Relaxed structures from a DFT study of Au on Mo's site in free-standing monolayer 2H-MoSe2

They can include metastable forms and reference structures, such as a clean host or a free molecule. Learned potentials proposed many of the starting structures, and made any amorphous part.

A slab (AuMo35Se72, charge +2, net moment 1 μB), relaxed in r2SCAN+rVV10:
108
Lattice="19.822 0 0 -9.911 17.1663 0 0 0 19" pbc="T T F"
Se -0.029 2.166 7.682
Se -8.068 16.064 7.688
Se 3.343 1.93 7.754
Se 6.645 1.918 7.794
Se 9.93 1.912 7.829
Se -1.679 4.842 7.786
Se 4.984 4.797 7.795
Se 8.278 4.779 7.823
Se 11.566 4.769 7.843
Se 1.68 4.875 7.755
Se -3.32 7.638 7.832
Se 6.621 7.642 7.83
Se 9.913 7.63 7.843
Se 13.206 7.623 7.838
Se -0.003 7.665 7.815
Se 3.32 7.662 7.816
Se -4.957 10.473 7.832
Se -1.65 10.493 7.826
Se 1.657 10.505 7.833
Se 4.958 10.499 7.848
Se 11.545 10.479 7.85
Se -6.564 13.294 7.786
Se -3.278 13.333 7.816
Se 0.013 13.35 7.833
Se -4.858 16.185 7.755
Se -1.619 16.211 7.816
Se 1.66 16.21 7.848
Se 13.211 1.903 7.855
Se 16.494 1.866 7.885
Se 14.85 4.755 7.85
Se 8.252 10.485 7.856
Se 9.862 13.338 7.88
Se 3.309 13.355 7.865
Se 6.596 13.354 7.896
Se 4.957 16.201 7.898
Se 8.286 16.223 8.032
Au 0.472 0.286 9.237
Mo 4.979 2.875 9.433
Mo 1.671 2.977 9.389
Mo -6.506 17.127 9.39
Mo 6.626 0.006 9.457
Mo 9.913 0.007 9.493
Mo 13.193 0.005 9.527
Mo 8.269 2.866 9.477
Mo 11.562 2.863 9.507
Mo 14.85 2.855 9.527
Mo 18.105 2.964 9.455
Mo -3.31 5.731 9.492
Mo 0.008 5.744 9.457
Mo 3.321 5.74 9.457
Mo 6.617 5.728 9.477
Mo 9.914 5.723 9.498
Mo 13.212 5.726 9.505
Mo -1.659 8.59 9.486
Mo 1.656 8.592 9.482
Mo 4.963 8.582 9.494
Mo 8.261 8.578 9.507
Mo 11.566 8.576 9.505
Mo 14.856 8.577 9.497
Mo -6.603 11.433 9.491
Mo -3.303 11.436 9.485
Mo -0.004 11.443 9.493
Mo 3.298 11.44 9.511
Mo 6.599 11.421 9.528
Mo 9.899 11.426 9.526
Mo 11.61 14.193 9.456
Mo -4.938 14.303 9.457
Mo -1.645 14.306 9.481
Mo 1.645 14.303 9.51
Mo 4.935 14.293 9.556
Mo 8.203 14.25 9.621
Mo 6.538 17.133 9.63
Se 3.3 1.907 11.042
Se -0.01 1.977 11.021
Se -8.224 16.173 11.015
Se 6.604 1.917 11.117
Se -1.638 4.82 11.147
Se 1.669 4.798 11.115
Se 4.963 4.761 11.117
Se 8.257 4.766 11.145
Se 0.003 7.637 11.133
Se 3.307 7.626 11.139
Se -6.562 13.339 11.147
Se -3.299 13.352 11.132
Se -4.929 16.214 11.115
Se -1.656 16.218 11.137
Se 9.9 1.913 11.155
Se 13.193 1.916 11.185
Se 16.528 1.945 11.192
Se 11.558 4.772 11.164
Se 14.862 4.781 11.166
Se -3.306 7.637 11.153
Se 6.607 7.616 11.156
Se 9.913 7.62 11.165
Se 13.213 7.627 11.168
Se -4.951 10.485 11.153
Se -1.656 10.49 11.151
Se 1.64 10.482 11.157
Se 4.939 10.466 11.173
Se 8.255 10.465 11.185
Se 11.573 10.477 11.166
Se -0.015 13.348 11.156
Se 3.268 13.331 11.188
Se 6.546 13.277 11.237
Se 9.945 13.331 11.192
Se 1.622 16.211 11.171
Se 4.857 16.194 11.237
Se 8.065 16.099 11.318

A slab (AuMo35Se72, charge +2, net moment 1 μB), relaxed in r2SCAN+rVV10:
108
Lattice="19.822 0 0 -9.911 17.1663 0 0 0 19" pbc="T T F"
Se 3.321 1.918 7.821
Se 6.626 1.913 7.836
Se -0.042 2.124 7.767
Se -1.673 4.844 7.81
Se 4.97 4.782 7.837
Se 1.67 4.853 7.803
Se -3.314 7.642 7.849
Se 13.207 7.624 7.85
Se 0.001 7.659 7.847
Se -4.948 10.473 7.847
Se -1.644 10.493 7.849
Se -6.555 13.296 7.806
Se -3.277 13.336 7.844
Se -8.095 16.076 7.763
Se -4.872 16.186 7.801
Se -1.628 16.211 7.847
Se 9.913 1.91 7.851
Se 13.196 1.907 7.864
Se 16.478 1.901 7.875
Se 8.263 4.772 7.85
Se 11.555 4.768 7.856
Se 14.846 4.773 7.858
Se 6.611 7.631 7.852
Se 9.906 7.623 7.856
Se 3.316 7.651 7.85
Se 1.659 10.501 7.856
Se 4.959 10.494 7.866
Se 8.248 10.475 7.864
Se 11.559 10.468 7.853
Se 6.587 13.344 7.868
Se 9.886 13.315 7.861
Se 0.013 13.351 7.855
Se 3.307 13.353 7.877
Se 1.655 16.213 7.863
Se 4.943 16.201 7.868
Se 8.303 16.236 8.044
Au 0.459 0.269 9.357
Mo 6.621 0.001 9.497
Mo 9.912 0.008 9.516
Mo 13.202 0.001 9.532
Mo 4.969 2.868 9.485
Mo 8.26 2.862 9.507
Mo 11.551 2.864 9.52
Mo 14.836 2.871 9.526
Mo 1.658 2.973 9.458
Mo 18.079 2.98 9.49
Mo -3.313 5.739 9.51
Mo 0.003 5.741 9.495
Mo 3.312 5.733 9.499
Mo 6.608 5.724 9.508
Mo 9.907 5.72 9.515
Mo 13.204 5.727 9.516
Mo -1.657 8.591 9.51
Mo 1.658 8.593 9.511
Mo 4.964 8.582 9.519
Mo 8.256 8.572 9.52
Mo 11.563 8.572 9.514
Mo 14.858 8.578 9.512
Mo -6.597 11.426 9.506
Mo -3.299 11.435 9.508
Mo 0.003 11.445 9.516
Mo 3.305 11.44 9.526
Mo 6.603 11.437 9.534
Mo 9.908 11.413 9.52
Mo 11.615 14.169 9.484
Mo -4.937 14.297 9.491
Mo -1.641 14.304 9.509
Mo 1.648 14.307 9.525
Mo 4.955 14.307 9.546
Mo -6.508 17.114 9.455
Mo 16.415 0.002 9.58
Mo 8.222 14.215 9.56
Se 3.295 1.901 11.106
Se -0.039 2.004 11.096
Se -8.201 16.131 11.089
Se 6.604 1.912 11.158
Se 9.901 1.912 11.178
Se 13.189 1.916 11.188
Se 16.495 1.947 11.188
Se -1.655 4.829 11.185
Se 1.659 4.807 11.167
Se 4.959 4.762 11.159
Se 8.256 4.766 11.171
Se 11.553 4.772 11.178
Se 14.851 4.786 11.177
Se -3.311 7.641 11.172
Se 0.001 7.643 11.163
Se 3.308 7.632 11.17
Se 6.608 7.619 11.18
Se 9.91 7.621 11.178
Se 13.21 7.627 11.179
Se -4.95 10.48 11.17
Se -1.651 10.491 11.173
Se 1.649 10.49 11.18
Se 4.951 10.478 11.187
Se 8.258 10.467 11.186
Se 11.572 10.469 11.173
Se -6.56 13.318 11.178
Se -3.292 13.345 11.161
Se -0.003 13.349 11.179
Se 3.289 13.343 11.189
Se 6.573 13.318 11.232
Se 9.93 13.312 11.18
Se -4.918 16.198 11.164
Se -1.648 16.214 11.167
Se 1.635 16.214 11.185
Se 4.891 16.198 11.237
Se 8.144 16.153 11.211

A slab (AuMo35Se72, charge +2, net moment 3 μB), relaxed in r2SCAN+rVV10:
108
Lattice="19.822 0 0 -9.911 17.1663 0 0 0 19" pbc="T T F"
Se 3.306 1.908 7.841
Se 6.615 1.912 7.834
Se 9.908 1.91 7.837
Se 13.194 1.91 7.843
Se 16.479 1.916 7.846
Se -0.047 2.077 7.811
Se -1.671 4.841 7.805
Se 1.662 4.834 7.81
Se 4.964 4.772 7.834
Se 8.259 4.768 7.84
Se 11.553 4.768 7.84
Se 14.847 4.781 7.839
Se -3.313 7.644 7.837
Se 3.312 7.642 7.84
Se 6.608 7.624 7.837
Se 9.906 7.62 7.84
Se 13.207 7.625 7.836
Se 0.001 7.654 7.839
Se -4.947 10.474 7.837
Se -1.645 10.494 7.838
Se 1.657 10.497 7.839
Se 4.957 10.487 7.844
Se 8.252 10.47 7.843
Se 11.564 10.466 7.839
Se -6.553 13.298 7.805
Se -3.281 13.339 7.839
Se 6.585 13.335 7.827
Se 9.9 13.312 7.846
Se 0.009 13.352 7.84
Se -8.135 16.086 7.811
Se -4.893 16.188 7.81
Se -1.637 16.213 7.84
Se 1.65 16.215 7.844
Se 4.931 16.2 7.827
Se 3.304 13.351 7.851
Se 8.253 16.208 7.946
Mo 6.617 0.001 9.496
Mo 9.913 0.008 9.502
Mo 13.208 0 9.506
Mo 16.417 0.01 9.516
Au 0.437 0.252 9.45
Mo 4.964 2.866 9.491
Mo 8.258 2.859 9.499
Mo 11.549 2.863 9.502
Mo 14.837 2.877 9.502
Mo 1.652 2.967 9.482
Mo 18.08 2.983 9.491
Mo -3.316 5.742 9.498
Mo -0.001 5.742 9.493
Mo 3.31 5.729 9.495
Mo 6.606 5.721 9.499
Mo 9.906 5.719 9.501
Mo 13.203 5.726 9.5
Mo -1.657 8.591 9.499
Mo 1.657 8.593 9.499
Mo 4.964 8.58 9.502
Mo 8.254 8.569 9.502
Mo 11.561 8.57 9.5
Mo 14.859 8.578 9.499
Mo -6.596 11.423 9.498
Mo -3.299 11.435 9.499
Mo 0.004 11.446 9.501
Mo 3.306 11.44 9.504
Mo 6.604 11.437 9.506
Mo 9.911 11.409 9.502
Mo 8.218 14.212 9.516
Mo 11.624 14.165 9.491
Mo -4.938 14.294 9.494
Mo -1.64 14.304 9.499
Mo 1.65 14.309 9.504
Mo 4.961 14.308 9.51
Mo -6.515 17.113 9.482
Se 3.297 1.903 11.128
Se -0.049 2.038 11.134
Se -8.17 16.104 11.134
Se 8.206 16.181 11.125
Se 6.608 1.911 11.157
Se 9.904 1.911 11.165
Se 13.194 1.914 11.164
Se 16.485 1.929 11.159
Se -1.666 4.836 11.182
Se 1.658 4.82 11.171
Se 4.96 4.766 11.157
Se 8.257 4.766 11.159
Se 11.553 4.77 11.162
Se 14.849 4.784 11.161
Se -3.312 7.643 11.161
Se 0 7.649 11.155
Se 3.309 7.636 11.158
Se 6.607 7.621 11.165
Se 9.908 7.62 11.162
Se 13.208 7.625 11.164
Se -4.948 10.476 11.161
Se -1.648 10.492 11.161
Se 1.654 10.493 11.164
Se 4.955 10.482 11.164
Se 8.255 10.468 11.164
Se 11.568 10.466 11.161
Se -6.555 13.305 11.183
Se -3.286 13.341 11.156
Se 3.299 13.348 11.161
Se 6.58 13.326 11.195
Se 9.914 13.311 11.16
Se 0.004 13.351 11.164
Se -4.908 16.191 11.171
Se -1.643 16.214 11.158
Se 1.645 16.215 11.164
Se 4.92 16.2 11.195

A slab (AuMo35Se72, net moment 3 μB), relaxed in r2SCAN+rVV10:
108
Lattice="19.822 0 0 -9.911 17.1663 0 0 0 19" pbc="T T F"
Se 8.078 16.108 7.716
Se 13.209 1.909 7.835
Se -1.644 4.828 7.839
Se 11.564 4.77 7.846
Se 14.87 4.774 7.846
Se -3.305 7.64 7.849
Se 9.914 7.628 7.845
Se 13.215 7.629 7.842
Se -4.947 10.483 7.848
Se -1.653 10.49 7.847
Se 1.64 10.484 7.844
Se 4.937 10.47 7.836
Se 8.258 10.484 7.835
Se 11.57 10.489 7.846
Se -6.552 13.328 7.84
Se -0.011 13.344 7.844
Se 3.267 13.33 7.827
Se 6.541 13.291 7.795
Se 1.626 16.206 7.836
Se 4.87 16.185 7.795
Se 3.309 1.91 7.934
Se 6.611 1.911 7.876
Se 9.909 1.91 7.85
Se 16.537 1.908 7.853
Se 1.661 4.806 7.87
Se 4.961 4.769 7.876
Se 8.261 4.769 7.857
Se 0.002 7.643 7.863
Se 3.305 7.632 7.857
Se 6.609 7.626 7.85
Se -3.29 13.346 7.863
Se 9.922 13.366 7.853
Se -4.918 16.201 7.869
Se -1.648 16.212 7.857
Se -0.028 1.968 7.957
Se -8.22 16.157 7.957
Mo 8.165 14.253 9.435
Mo 6.515 17.109 9.434
Mo 9.912 0 9.508
Mo 4.981 2.875 9.549
Mo 8.272 2.864 9.519
Mo 11.565 2.861 9.501
Mo 14.858 2.859 9.493
Mo -1.701 2.997 9.543
Mo -3.304 5.742 9.511
Mo 3.312 5.747 9.532
Mo 6.616 5.73 9.519
Mo 9.917 5.725 9.506
Mo 13.217 5.725 9.502
Mo 0.002 5.752 9.534
Mo -1.656 8.594 9.512
Mo 1.654 8.594 9.515
Mo 4.957 8.583 9.508
Mo 8.261 8.584 9.501
Mo 11.567 8.582 9.502
Mo 14.863 8.581 9.505
Mo -6.59 11.433 9.511
Mo -3.296 11.434 9.512
Mo -0.004 11.441 9.507
Mo 3.29 11.434 9.497
Mo 6.584 11.42 9.489
Mo 9.906 11.437 9.493
Mo -8.167 14.194 9.543
Mo -4.928 14.292 9.534
Mo -1.64 14.301 9.515
Mo 1.637 14.297 9.497
Mo 4.919 14.284 9.47
Mo -3.278 17.16 9.532
Mo 3.271 17.157 9.489
Mo 1.689 2.986 9.583
Mo -6.48 17.134 9.583
Au 0.506 0.292 9.697
Se 8.216 16.187 11.044
Se 16.51 1.857 11.124
Se 3.29 13.343 11.149
Se 6.568 13.333 11.138
Se 9.864 13.368 11.124
Se 4.92 16.187 11.138
Se 3.341 1.928 11.214
Se 6.639 1.912 11.19
Se 9.927 1.909 11.168
Se 13.215 1.9 11.153
Se 4.976 4.793 11.19
Se 8.274 4.776 11.171
Se 11.569 4.769 11.159
Se 14.862 4.761 11.157
Se -1.671 4.851 11.22
Se 1.67 4.862 11.229
Se -3.314 7.644 11.168
Se 6.617 7.642 11.168
Se 9.915 7.633 11.159
Se 13.211 7.627 11.162
Se -0.002 7.665 11.178
Se 3.313 7.657 11.179
Se -4.948 10.473 11.168
Se -1.649 10.492 11.173
Se 1.65 10.499 11.168
Se 4.946 10.49 11.16
Se 8.254 10.493 11.153
Se 11.555 10.489 11.157
Se -6.545 13.293 11.219
Se -3.274 13.331 11.178
Se 0.007 13.345 11.168
Se -4.865 16.181 11.229
Se -1.623 16.206 11.179
Se 1.647 16.203 11.161
Se -0.031 2.116 11.284
Se -8.094 16.081 11.284

A slab (AuMo35Se72, net moment 3 μB), relaxed in r2SCAN+rVV10:
108
Lattice="19.822 0 0 -9.911 17.1663 0 0 0 19" pbc="T T F"
Se -0.032 2.112 7.717
Se -8.097 16.081 7.717
Se 3.34 1.928 7.784
Se 6.64 1.913 7.806
Se 9.928 1.909 7.83
Se 13.215 1.9 7.846
Se -1.671 4.85 7.777
Se 4.976 4.793 7.806
Se 8.274 4.777 7.826
Se 11.569 4.769 7.838
Se 14.862 4.761 7.84
Se 1.671 4.861 7.767
Se -3.314 7.644 7.828
Se 6.617 7.643 7.83
Se 9.914 7.634 7.838
Se 13.211 7.627 7.834
Se -0.001 7.664 7.818
Se 3.314 7.657 7.818
Se -4.948 10.474 7.828
Se -1.648 10.492 7.823
Se 1.65 10.499 7.829
Se 4.946 10.491 7.838
Se 8.253 10.494 7.846
Se 11.554 10.489 7.84
Se -6.546 13.294 7.778
Se -3.274 13.332 7.818
Se 0.008 13.345 7.829
Se -4.865 16.182 7.767
Se -1.622 16.206 7.818
Se 1.648 16.203 7.838
Se 16.51 1.857 7.874
Se 3.291 13.343 7.851
Se 6.567 13.332 7.863
Se 9.864 13.368 7.874
Se 4.919 16.186 7.863
Se 8.21 16.184 7.952
Au 0.509 0.293 9.306
Mo 4.981 2.875 9.448
Mo 1.688 2.988 9.415
Mo -6.479 17.134 9.415
Mo 9.912 0 9.489
Mo 8.272 2.864 9.478
Mo 11.566 2.862 9.497
Mo 14.858 2.859 9.505
Mo -1.702 2.996 9.455
Mo -3.304 5.742 9.486
Mo 3.312 5.746 9.464
Mo 6.617 5.731 9.478
Mo 9.917 5.725 9.492
Mo 13.217 5.725 9.495
Mo 0.003 5.752 9.462
Mo -1.656 8.594 9.484
Mo 1.655 8.594 9.482
Mo 4.957 8.583 9.49
Mo 8.262 8.585 9.497
Mo 11.567 8.583 9.496
Mo 14.864 8.581 9.491
Mo -6.59 11.433 9.486
Mo -3.296 11.434 9.484
Mo -0.004 11.441 9.49
Mo 3.29 11.435 9.502
Mo 6.583 11.419 9.51
Mo 9.906 11.437 9.505
Mo -8.167 14.194 9.455
Mo -4.928 14.292 9.462
Mo -1.64 14.301 9.482
Mo 1.637 14.297 9.502
Mo 4.918 14.283 9.53
Mo -3.278 17.161 9.464
Mo 3.271 17.157 9.51
Mo 8.165 14.253 9.564
Mo 6.515 17.109 9.564
Se -0.027 1.973 11.043
Se -8.215 16.156 11.044
Se 3.31 1.91 11.063
Se 6.611 1.912 11.12
Se 9.909 1.911 11.147
Se 16.537 1.909 11.145
Se 1.662 4.807 11.128
Se 4.961 4.769 11.12
Se 8.261 4.769 11.14
Se -3.305 7.64 11.147
Se 0.002 7.643 11.134
Se 3.305 7.632 11.14
Se 6.61 7.625 11.147
Se -4.946 10.483 11.148
Se -1.653 10.489 11.149
Se -3.29 13.346 11.133
Se 9.922 13.366 11.146
Se -4.916 16.201 11.128
Se -1.649 16.212 11.139
Se 13.209 1.91 11.163
Se -1.644 4.828 11.157
Se 11.564 4.771 11.152
Se 14.87 4.775 11.151
Se 9.915 7.629 11.152
Se 13.215 7.629 11.155
Se 1.639 10.484 11.153
Se 4.936 10.47 11.163
Se 8.259 10.483 11.163
Se 11.571 10.49 11.151
Se -6.551 13.328 11.157
Se -0.012 13.343 11.153
Se 3.266 13.329 11.173
Se 6.542 13.291 11.204
Se 1.625 16.206 11.163
Se 4.871 16.185 11.205
Se 8.079 16.108 11.283

A slab (AuMo35Se72, net moment 1 μB), relaxed in r2SCAN+rVV10:
108
Lattice="19.822 0 0 -9.911 17.1663 0 0 0 19" pbc="T T F"
Se 8.085 16.117 7.729
Se 9.912 1.91 7.847
Se 13.206 1.908 7.833
Se 16.525 1.909 7.844
Se -1.644 4.82 7.837
Se 11.564 4.772 7.843
Se 14.867 4.774 7.843
Se -3.306 7.638 7.846
Se 6.611 7.628 7.847
Se 9.915 7.63 7.843
Se 13.214 7.63 7.84
Se -4.948 10.483 7.847
Se -1.653 10.488 7.845
Se 1.641 10.485 7.841
Se 4.937 10.472 7.832
Se 8.257 10.484 7.832
Se 11.568 10.49 7.844
Se -6.555 13.329 7.84
Se -0.009 13.343 7.842
Se 3.268 13.33 7.825
Se 6.545 13.295 7.798
Se 9.919 13.364 7.85
Se 1.628 16.204 7.833
Se 4.873 16.186 7.799
Se 3.315 1.911 7.925
Se 6.616 1.912 7.87
Se -0.02 1.978 7.935
Se 1.665 4.813 7.858
Se 4.964 4.771 7.869
Se 8.263 4.77 7.853
Se 0.001 7.643 7.857
Se 3.307 7.635 7.852
Se -3.288 13.343 7.859
Se -8.197 16.156 7.934
Se -4.905 16.198 7.859
Se -1.642 16.21 7.854
Mo 8.17 14.258 9.441
Mo 6.523 17.119 9.434
Mo 9.915 -0.001 9.506
Mo 4.985 2.877 9.54
Mo 8.274 2.864 9.515
Mo 11.565 2.863 9.499
Mo 14.856 2.859 9.49
Mo -1.712 2.979 9.532
Mo -3.305 5.738 9.506
Mo 0.005 5.749 9.526
Mo 3.314 5.748 9.525
Mo 6.618 5.732 9.514
Mo 9.918 5.726 9.503
Mo 13.217 5.726 9.499
Mo -1.657 8.592 9.508
Mo 1.655 8.593 9.51
Mo 4.957 8.585 9.504
Mo 8.262 8.585 9.498
Mo 11.567 8.583 9.5
Mo 14.863 8.581 9.503
Mo -6.592 11.434 9.508
Mo -3.296 11.433 9.509
Mo -0.004 11.44 9.504
Mo 3.29 11.435 9.495
Mo 6.584 11.418 9.487
Mo 9.904 11.438 9.492
Mo -8.179 14.2 9.535
Mo -4.924 14.293 9.529
Mo -1.639 14.3 9.512
Mo 1.638 14.296 9.495
Mo 4.918 14.282 9.47
Mo -3.273 17.16 9.526
Mo 3.27 17.157 9.488
Mo 1.689 2.994 9.568
Mo -6.466 17.13 9.571
Au 0.534 0.303 9.668
Se 8.218 16.187 11.041
Se 16.504 1.862 11.125
Se 3.29 13.342 11.148
Se 6.567 13.33 11.136
Se 9.87 13.365 11.127
Se 4.921 16.189 11.133
Se 3.341 1.928 11.198
Se 6.64 1.913 11.184
Se 9.927 1.909 11.165
Se 13.213 1.901 11.152
Se -1.667 4.839 11.207
Se 4.977 4.792 11.184
Se 8.274 4.777 11.167
Se 11.569 4.77 11.157
Se 14.861 4.762 11.154
Se 1.672 4.861 11.222
Se -3.313 7.64 11.165
Se 6.617 7.642 11.164
Se 9.915 7.634 11.157
Se 13.212 7.628 11.16
Se -0.002 7.661 11.173
Se 3.314 7.656 11.174
Se -4.949 10.474 11.166
Se -1.649 10.49 11.17
Se 1.65 10.497 11.165
Se 4.945 10.489 11.158
Se 8.253 10.493 11.152
Se 11.555 10.489 11.155
Se -6.55 13.301 11.209
Se -3.274 13.331 11.175
Se 0.007 13.343 11.166
Se -4.858 16.181 11.224
Se -1.62 16.206 11.175
Se 1.648 16.202 11.16
Se -0.025 2.108 11.27
Se -8.089 16.092 11.271

A slab (AuMo35Se72, net moment 5 μB), relaxed in r2SCAN+rVV10:
108
Lattice="19.822 0 0 -9.911 17.1663 0 0 0 19" pbc="T T F"
Se 6.612 1.908 7.842
Se 9.91 1.909 7.842
Se 13.208 1.908 7.844
Se -0.004 2.042 7.818
Se -1.661 4.821 7.826
Se 1.658 4.82 7.826
Se 4.959 4.772 7.841
Se 8.26 4.768 7.842
Se 11.561 4.768 7.843
Se 14.861 4.771 7.843
Se -3.309 7.64 7.84
Se 3.306 7.64 7.839
Se 6.608 7.628 7.841
Se 9.91 7.627 7.842
Se 13.211 7.628 7.842
Se -0.001 7.65 7.841
Se -4.948 10.481 7.84
Se -1.649 10.492 7.839
Se 1.648 10.492 7.839
Se 4.946 10.481 7.84
Se 8.257 10.484 7.843
Se 11.563 10.484 7.843
Se -6.566 13.317 7.827
Se -3.286 13.34 7.841
Se -0.001 13.347 7.839
Se 3.285 13.341 7.842
Se 6.564 13.319 7.828
Se -8.137 16.14 7.814
Se 8.141 16.147 7.823
Se -4.906 16.192 7.826
Se -1.64 16.209 7.84
Se 1.639 16.209 7.841
Se 4.904 16.192 7.827
Se 3.301 1.906 7.856
Se 16.519 1.904 7.861
Se 9.91 13.354 7.858
Mo 9.91 0.001 9.5
Mo 4.964 2.866 9.499
Mo 8.262 2.861 9.5
Mo 11.558 2.861 9.501
Mo 14.856 2.866 9.502
Mo -1.68 2.956 9.501
Mo 1.678 2.952 9.5
Mo -3.311 5.743 9.501
Mo 3.309 5.742 9.499
Mo 6.609 5.723 9.499
Mo 9.91 5.722 9.5
Mo 13.211 5.724 9.5
Mo -0.001 5.75 9.5
Mo -1.655 8.592 9.5
Mo 1.653 8.592 9.5
Mo 4.955 8.582 9.5
Mo 8.257 8.579 9.5
Mo 11.562 8.579 9.5
Mo 14.864 8.582 9.5
Mo -6.593 11.427 9.5
Mo -3.297 11.436 9.5
Mo -0.001 11.443 9.5
Mo 3.295 11.436 9.501
Mo 6.591 11.427 9.501
Mo 9.91 11.434 9.501
Mo -8.192 14.235 9.501
Mo 8.191 14.235 9.502
Mo -4.931 14.29 9.5
Mo -1.643 14.301 9.5
Mo 1.641 14.301 9.501
Mo 4.929 14.291 9.502
Mo -6.514 17.142 9.499
Mo 6.509 17.141 9.504
Au -9.896 17.162 9.501
Mo -3.283 17.161 9.5
Mo 3.281 17.16 9.502
Se 3.301 1.906 11.143
Se 16.52 1.906 11.144
Se 9.911 13.354 11.144
Se 6.612 1.909 11.157
Se 9.909 1.909 11.159
Se 13.207 1.908 11.159
Se -0.003 2.043 11.184
Se -1.66 4.822 11.175
Se 1.659 4.82 11.173
Se 4.959 4.772 11.157
Se 8.26 4.769 11.157
Se 11.56 4.769 11.157
Se 14.861 4.773 11.159
Se -3.308 7.641 11.16
Se 3.306 7.64 11.16
Se 6.608 7.627 11.158
Se 9.91 7.627 11.157
Se 13.211 7.628 11.158
Se -0.001 7.65 11.159
Se -4.948 10.481 11.16
Se -1.65 10.491 11.161
Se 1.647 10.491 11.161
Se 4.946 10.48 11.161
Se 8.256 10.484 11.158
Se 11.563 10.484 11.158
Se -6.565 13.317 11.174
Se -3.286 13.34 11.159
Se -0.001 13.347 11.161
Se 3.284 13.34 11.16
Se 6.564 13.318 11.176
Se -8.137 16.141 11.186
Se 8.142 16.146 11.184
Se -4.906 16.192 11.173
Se -1.641 16.209 11.16
Se 1.638 16.209 11.161
Se 4.903 16.191 11.178

A slab (AuMo35Se72, charge +1, net moment 2 μB), relaxed in r2SCAN+rVV10:
108
Lattice="19.822 0 0 -9.911 17.1663 0 0 0 19" pbc="T T F"
Se 3.329 1.922 7.746
Se -0.052 2.154 7.671
Se 1.669 4.869 7.747
Se -8.072 16.044 7.672
Se -4.859 16.177 7.747
Se 6.637 1.912 7.789
Se 9.926 1.909 7.825
Se 4.975 4.791 7.79
Se 8.272 4.775 7.82
Se 11.563 4.768 7.838
Se 14.85 4.764 7.842
Se -1.686 4.854 7.767
Se -3.318 7.646 7.824
Se 6.616 7.641 7.826
Se 9.91 7.629 7.838
Se 13.206 7.624 7.834
Se -0.002 7.667 7.81
Se 3.316 7.66 7.811
Se -4.948 10.469 7.823
Se -1.645 10.494 7.82
Se 1.659 10.505 7.828
Se 4.957 10.5 7.842
Se 11.551 10.478 7.842
Se -6.55 13.279 7.767
Se -3.272 13.33 7.809
Se 0.017 13.349 7.828
Se -1.618 16.208 7.811
Se 1.661 16.208 7.842
Se 13.208 1.902 7.851
Se 16.481 1.863 7.876
Se 8.252 10.487 7.851
Se 9.854 13.341 7.877
Se 3.312 13.356 7.861
Se 6.6 13.36 7.891
Se 4.96 16.201 7.89
Se 8.295 16.233 8.008
Au 0.48 0.277 9.21
Mo 6.624 -0.001 9.449
Mo 4.967 2.867 9.424
Mo 1.654 2.969 9.375
Mo 18.09 2.99 9.443
Mo 0.001 5.745 9.448
Mo 3.311 5.736 9.45
Mo 11.635 14.171 9.443
Mo -4.934 14.294 9.447
Mo -6.512 17.113 9.375
Mo 9.913 0.003 9.487
Mo 8.262 2.861 9.47
Mo 11.557 2.863 9.499
Mo 14.847 2.867 9.514
Mo -3.311 5.744 9.483
Mo 6.609 5.724 9.471
Mo 9.911 5.721 9.492
Mo 13.209 5.726 9.498
Mo -1.657 8.592 9.479
Mo 1.656 8.593 9.476
Mo 4.96 8.582 9.488
Mo 8.258 8.576 9.5
Mo 11.563 8.576 9.498
Mo 14.861 8.58 9.49
Mo -6.591 11.426 9.483
Mo -3.298 11.434 9.478
Mo 0 11.444 9.487
Mo 3.299 11.439 9.505
Mo 6.595 11.426 9.519
Mo 9.907 11.424 9.515
Mo -1.641 14.303 9.475
Mo 1.646 14.303 9.505
Mo 3.283 17.164 9.518
Mo 4.94 14.296 9.55
Mo 8.21 14.257 9.609
Mo 6.542 17.147 9.608
Se -0.04 1.944 10.987
Se 3.282 1.895 11.026
Se -8.247 16.159 10.987
Se 6.593 1.911 11.107
Se 9.897 1.91 11.146
Se -1.645 4.827 11.147
Se 1.656 4.786 11.103
Se 4.952 4.753 11.107
Se 8.251 4.763 11.136
Se -3.305 7.642 11.147
Se 0.003 7.636 11.124
Se 3.303 7.622 11.131
Se 6.604 7.615 11.147
Se -4.944 10.483 11.147
Se -1.651 10.49 11.144
Se -6.552 13.328 11.146
Se -3.295 13.35 11.124
Se -4.937 16.206 11.102
Se -1.657 16.215 11.13
Se 13.196 1.915 11.172
Se 16.517 1.942 11.174
Se 11.555 4.771 11.156
Se 14.862 4.787 11.156
Se 9.91 7.621 11.156
Se 13.214 7.628 11.158
Se 1.643 10.482 11.151
Se 4.941 10.469 11.166
Se 8.257 10.47 11.172
Se 11.578 10.477 11.157
Se -0.011 13.347 11.15
Se 3.273 13.333 11.18
Se 6.557 13.293 11.223
Se 9.942 13.333 11.175
Se 1.626 16.211 11.165
Se 4.881 16.198 11.222
Se 8.09 16.115 11.329
